Relaxed structures: P3121 GeO2(10-11) on P-3m1 BaMg2Sb2(0001)

3 cells of GeO2(10-11) on 5 of BaMg2Sb2(0001), with [1-210] along [11-20]; the film is strained by −2.6% and −3.1% in the plane and +1.7% along its normal. The learned potential PET-MAD placed the film on the substrate, for up to three pairs of terminations. DFT then relaxed up to 6 Å on each side of the interface, with the rest of the substrate held and the rest of the film rigid, and the same atoms of each slab alone.

The interface (15 Ba, 54 Ge, 30 Mg, 108 O and 30 Sb atoms), relaxed in r2SCAN+rVV10:
237
Lattice="4.7759 0 0 -2.3879 20.6802 0 0 0 57.6" pbc="T T F"
Mg 2.384 1.381 7.051
Mg -0.004 5.517 7.051
Mg 2.384 9.653 7.051
Mg -0.004 13.789 7.051
Mg 2.384 17.925 7.051
Sb -0.002 2.758 7.584
Sb 2.386 6.894 7.584
Sb -0.002 11.03 7.584
Sb 2.386 15.166 7.584
Sb -0.002 19.302 7.584
Ba 0.001 0.003 9.888
Ba 2.389 4.139 9.888
Ba 0.001 8.275 9.888
Ba 2.389 12.412 9.888
Ba 0.001 16.547 9.888
Sb 2.388 1.379 12.071
Sb 0 5.515 12.071
Sb 2.388 9.651 12.071
Sb 0 13.787 12.071
Sb 2.388 17.923 12.071
Mg 0 2.757 12.948
Mg 2.388 6.893 12.948
Mg 0 11.029 12.948
Mg 2.388 15.165 12.948
Mg 0 19.302 12.948
Mg 2.388 1.379 14.966
Mg 0 5.515 14.966
Mg 2.388 9.651 14.966
Mg 0 13.787 14.966
Mg 2.388 17.923 14.966
Sb 0 2.757 15.844
Sb 2.388 6.893 15.844
Sb 0 11.029 15.844
Sb 2.388 15.165 15.844
Sb 0 19.302 15.844
Ba 0 0 18.032
Ba 2.388 4.136 18.032
Ba 0 8.272 18.032
Ba 2.388 12.408 18.032
Ba 0 16.544 18.032
Sb 2.388 1.379 20.22
Sb 0 5.515 20.22
Sb 2.388 9.651 20.22
Sb 0 13.787 20.22
Sb 2.388 17.923 20.22
Mg 0 2.757 21.097
Mg 2.388 6.893 21.097
Mg 0 11.029 21.097
Mg 2.388 15.165 21.097
Mg 0 19.302 21.097
Mg 2.388 1.379 23.115
Mg 0 5.515 23.115
Mg 2.388 9.651 23.115
Mg 0 13.787 23.115
Mg 2.388 17.923 23.115
Sb 0 2.757 23.993
Sb 2.388 6.893 23.993
Sb 0 11.029 23.993
Sb 2.388 15.165 23.993
Sb 0 19.302 23.993
Ba 2.442 4.135 26.101
Ba -0.085 8.295 26.073
Ba 2.39 12.543 26.25
Ba -0.032 16.502 26.234
Ba -2.313 20.609 26.21
Sb -0.052 5.547 28.091
Sb 2.364 18.027 28.148
Sb -0.039 13.728 28.28
Sb 2.746 1.352 28.773
Sb 1.717 7.576 29.056
Mg 0.34 2.868 29.153
Mg 1.603 15.69 29.532
Mg -0.078 18.453 29.725
Mg -0.456 12.037 30.433
Mg 1.912 5.122 30.514
O 3.313 10.429 30.756
O 0.61 16.914 30.778
O 0.853 3.523 30.896
Ge 2.862 0.971 31.377
Ge 0.529 7.986 31.438
O -1.1 18.639 31.642
O 1.139 11.889 31.733
Ge 2.801 14.867 31.686
O 3.475 4.972 31.782
O 1.277 20.121 31.856
O -1.01 13.278 32.006
O 1.25 0.774 32.075
O 1.322 6.387 32.09
Ge 2.276 10.531 32.107
Ge -0.239 3.589 32.235
O 3.748 7.797 32.3
Ge -0.167 17.204 32.29
O 3.481 2.237 32.45
O 1.226 9.193 32.508
Ge -1.889 19.938 32.539
Ge 2.942 6.361 32.801
O 1.394 14.613 32.809
Ge 0.527 13.143 32.865
O -1.217 15.986 32.894
O 3.065 10.896 33.634
O 0.797 17.765 33.633
O 0.656 3.952 33.671
O -1.68 19.574 34.238
O 3.126 5.771 34.41
O 0.643 12.439 34.437
O 3.447 0.483 35.13
O 1.002 7.345 35.149
O -1.323 14.221 35.172
Ge 0.382 3.485 35.338
Ge 2.742 10.384 35.269
Ge 0.46 17.28 35.288
O 3.467 8.823 35.647
O 1.109 1.935 35.682
O 3.477 3.286 35.719
Ge 2.042 6.087 35.749
O 1.078 10.157 35.718
O 1.158 15.742 35.715
O -1.218 17.088 35.721
Ge 2.117 19.874 35.666
Ge -0.361 12.904 35.778
Ge 2.78 1.726 36.136
Ge 0.353 8.631 36.135
Ge 2.836 15.538 36.123
O 1.086 18.59 36.238
O 1.036 4.773 36.294
O 3.362 11.627 36.318
O 3.109 6.412 37.074
O 0.721 13.305 37.074
O -1.667 20.199 37.074
O 3.107 1.308 37.797
O 0.719 8.201 37.797
O -1.669 15.095 37.797
O 1.06 2.961 38.606
O 3.448 9.854 38.606
O 1.06 16.748 38.606
Ge 2.807 5.988 38.746
Ge 0.418 12.882 38.746
Ge -1.969 19.775 38.746
O 3.531 4.443 39.128
O 1.143 11.337 39.128
O -1.245 18.23 39.128
Ge 2.09 1.667 39.168
O 1.143 5.785 39.209
Ge -0.298 8.56 39.168
O -1.245 12.678 39.209
Ge 2.09 15.453 39.168
O 1.143 19.572 39.209
Ge 0.419 4.24 39.589
Ge 2.807 11.134 39.589
Ge 0.419 18.027 39.589
O 1.051 0.379 39.727
O 3.439 7.273 39.727
O 1.051 14.166 39.727
O 3.109 2.022 40.538
O 0.721 8.915 40.538
O -1.667 15.809 40.538
O 0.719 3.812 41.261
O 3.107 10.705 41.261
O 0.719 17.598 41.261
O 3.448 5.465 42.071
O 1.06 12.358 42.071
O -1.328 19.251 42.071
Ge 2.807 1.598 42.211
Ge 0.419 8.492 42.211
Ge 2.807 15.385 42.211
O 3.531 0.053 42.592
Ge -0.298 4.17 42.632
O 1.143 6.947 42.592
Ge 2.09 11.063 42.632
O -1.245 13.84 42.592
Ge -0.298 17.957 42.632
O 1.143 1.395 42.674
O 3.53 8.288 42.674
O 1.143 15.182 42.674
Ge 2.807 6.744 43.054
Ge 0.419 13.637 43.054
Ge -1.968 20.531 43.054
O 3.439 2.883 43.192
O 1.051 9.776 43.192
O -1.337 16.669 43.192
O 0.721 4.526 44.002
O 3.109 11.419 44.002
O 0.721 18.312 44.002
O 3.107 6.315 44.726
O 0.719 13.208 44.726
O -1.669 20.102 44.726
O 3.448 1.075 45.535
O 1.06 7.968 45.535
O -1.328 14.861 45.535
Ge 0.456 4.104 45.676
Ge 2.844 10.998 45.676
Ge 0.456 17.891 45.676
O 1.18 2.564 46.073
O 3.565 3.902 46.13
Ge 2.109 6.705 46.121
O 3.567 9.457 46.073
O 1.177 10.795 46.13
Ge -0.279 13.598 46.121
O 1.18 16.35 46.073
O -1.211 17.688 46.13
Ge 2.109 20.491 46.121
Ge 2.846 2.355 46.524
Ge 0.458 9.249 46.524
Ge 2.846 16.142 46.524
O 1.108 5.377 46.654
O -1.28 12.271 46.654
O 1.108 19.164 46.654
O 0.569 0.331 47.548
O 2.957 7.225 47.548
O 0.569 14.118 47.548
O 3.254 1.791 48.13
O 0.866 8.684 48.13
O -1.522 15.578 48.13
O 3.837 5.231 48.858
O 1.449 12.125 48.858
O -0.939 19.018 48.858
O 1.397 3.463 48.985
O -0.991 10.356 48.985
O 1.397 17.25 48.985
Ge 2.902 6.661 49.219
Ge 0.514 13.555 49.219
Ge -1.874 20.448 49.219
Ge 2.561 2.324 49.635
Ge 0.173 9.218 49.635
Ge 2.561 16.111 49.635
Ge 0.297 4.508 49.761
Ge 2.685 11.401 49.761
Ge 0.297 18.295 49.761
O 1.435 6 50.052
O -0.953 12.893 50.052
O 1.435 19.787 50.052
O 1.47 0.968 50.172
O 3.858 7.862 50.172
O 1.47 14.755 50.172
O 3.866 3.167 50.548
O 1.478 10.06 50.548
O -0.91 16.954 50.548

The strained slab of P3121 GeO2(10-11) alone (54 Ge and 108 O atoms), relaxed in r2SCAN+rVV10:
162
Lattice="4.7759 0 0 -2.3879 20.6802 0 0 0 33.6" pbc="T T F"
O 4.13 2.482 7.363
O 3.404 9.576 7.396
O 1.69 16.351 7.435
O 1.342 11.862 7.742
O -0.898 13.727 7.836
O -0.584 18.503 7.779
O 2.947 5.068 7.86
O 1.769 0.606 8.012
O 0.788 6.963 7.979
Ge 3.387 1.162 8.321
Ge -0.268 8.409 8.316
Ge 2.802 15.13 8.289
O 1.78 20.261 8.343
Ge 2.185 10.436 8.394
Ge 0.425 17.181 8.392
Ge 3.774 3.714 8.632
Ge 0.497 13.07 8.745
Ge -1.319 19.841 8.691
Ge 2.217 6.34 8.851
O 0.878 9.464 9.055
O -0.811 16.131 9.075
O 3.238 7.716 9.248
O 1.558 14.384 9.203
O 3.01 2.407 9.574
O 0.338 4.156 9.702
O 3.032 10.917 9.834
O 1.15 17.767 9.863
O 2.544 5.499 10.375
O 0.421 12.373 10.352
O -1.326 19.591 10.444
O 3.544 0.489 11.221
O -1.234 14.338 11.239
O 0.982 7.429 11.279
Ge 0.373 3.56 11.393
Ge 2.724 10.481 11.495
Ge 0.534 17.337 11.455
O 1.168 2.017 11.685
Ge 2.236 19.88 11.707
Ge -0.326 12.967 11.812
Ge 1.951 6.096 11.899
O 3.446 8.93 11.871
O 1.207 15.778 11.861
O -1.152 17.151 11.851
O 3.552 3.35 12.046
O 1.06 10.28 11.953
Ge 2.83 1.767 12.196
Ge 2.892 15.603 12.234
Ge 0.347 8.719 12.259
O 1.18 18.645 12.371
O 0.93 4.817 12.471
O 3.333 11.785 12.457
O 3.119 6.426 13.159
O 0.731 13.32 13.159
O -1.657 20.213 13.159
O 3.118 1.322 13.882
O 0.73 8.216 13.882
O -1.658 15.109 13.882
O 1.071 2.975 14.691
O 3.459 9.869 14.691
O 1.071 16.762 14.691
Ge 2.817 6.003 14.831
Ge 0.429 12.896 14.831
Ge -1.959 19.789 14.831
O 3.541 4.458 15.213
O 1.153 11.351 15.213
O -1.235 18.244 15.213
Ge 2.1 1.681 15.253
O 1.153 5.799 15.294
Ge -0.288 8.574 15.253
O -1.235 12.693 15.294
Ge 2.1 15.468 15.253
O 1.153 19.586 15.294
Ge 0.43 4.255 15.674
Ge 2.818 11.148 15.674
Ge 0.43 18.041 15.674
O 1.061 0.394 15.813
O 3.449 7.287 15.813
O 1.061 14.181 15.813
O 3.119 2.036 16.623
O 0.731 8.93 16.623
O -1.657 15.823 16.623
O 0.73 3.826 17.346
O 3.118 10.719 17.346
O 0.73 17.613 17.346
O 3.459 5.479 18.156
O 1.071 12.372 18.156
O -1.317 19.266 18.156
Ge 2.817 1.613 18.296
Ge 0.429 8.506 18.296
Ge 2.817 15.399 18.296
O 3.541 0.068 18.677
Ge -0.288 4.184 18.717
O 1.153 6.961 18.677
Ge 2.1 11.078 18.717
O -1.235 13.855 18.677
Ge -0.288 17.971 18.717
O 1.153 1.409 18.759
O 3.541 8.303 18.759
O 1.153 15.196 18.759
Ge 2.818 6.758 19.139
Ge 0.43 13.652 19.139
Ge -1.958 20.545 19.139
O 3.449 2.897 19.277
O 1.061 9.791 19.277
O -1.327 16.684 19.277
O 0.731 4.54 20.087
O 3.119 11.433 20.087
O 0.731 18.327 20.087
O 3.118 6.33 20.811
O 0.73 13.223 20.811
O -1.658 20.116 20.811
O 3.459 1.089 21.62
O 1.071 7.983 21.62
O -1.317 14.876 21.62
Ge 0.466 4.119 21.761
Ge 2.854 11.012 21.761
Ge 0.466 17.906 21.761
O 1.19 2.578 22.158
O 3.575 3.916 22.215
Ge 2.12 6.719 22.206
O 3.578 9.472 22.158
O 1.187 10.809 22.215
Ge -0.268 13.613 22.206
O 1.19 16.365 22.158
O -1.201 17.703 22.215
Ge 2.12 20.506 22.206
Ge 2.856 2.37 22.609
Ge 0.468 9.263 22.609
Ge 2.856 16.157 22.609
O 1.118 5.392 22.739
O -1.27 12.285 22.739
O 1.118 19.179 22.739
O 0.58 0.346 23.633
O 2.968 7.239 23.633
O 0.58 14.133 23.633
O 3.264 1.805 24.215
O 0.876 8.699 24.215
O -1.512 15.592 24.215
O 3.847 5.246 24.943
O 1.459 12.139 24.943
O -0.929 19.033 24.943
O 1.407 3.477 25.07
O -0.981 10.371 25.07
O 1.407 17.264 25.07
Ge 2.912 6.676 25.304
Ge 0.524 13.569 25.304
Ge -1.863 20.462 25.304
Ge 2.572 2.339 25.72
Ge 0.184 9.232 25.72
Ge 2.572 16.125 25.72
Ge 0.307 4.522 25.846
Ge 2.695 11.416 25.846
Ge 0.307 18.309 25.846
O 1.446 6.014 26.137
O -0.942 12.908 26.137
O 1.446 19.801 26.137
O 1.481 0.983 26.257
O -0.907 7.876 26.257
O 1.481 14.769 26.257
O 3.876 3.182 26.633
O 1.489 10.075 26.633
O -0.899 16.968 26.633
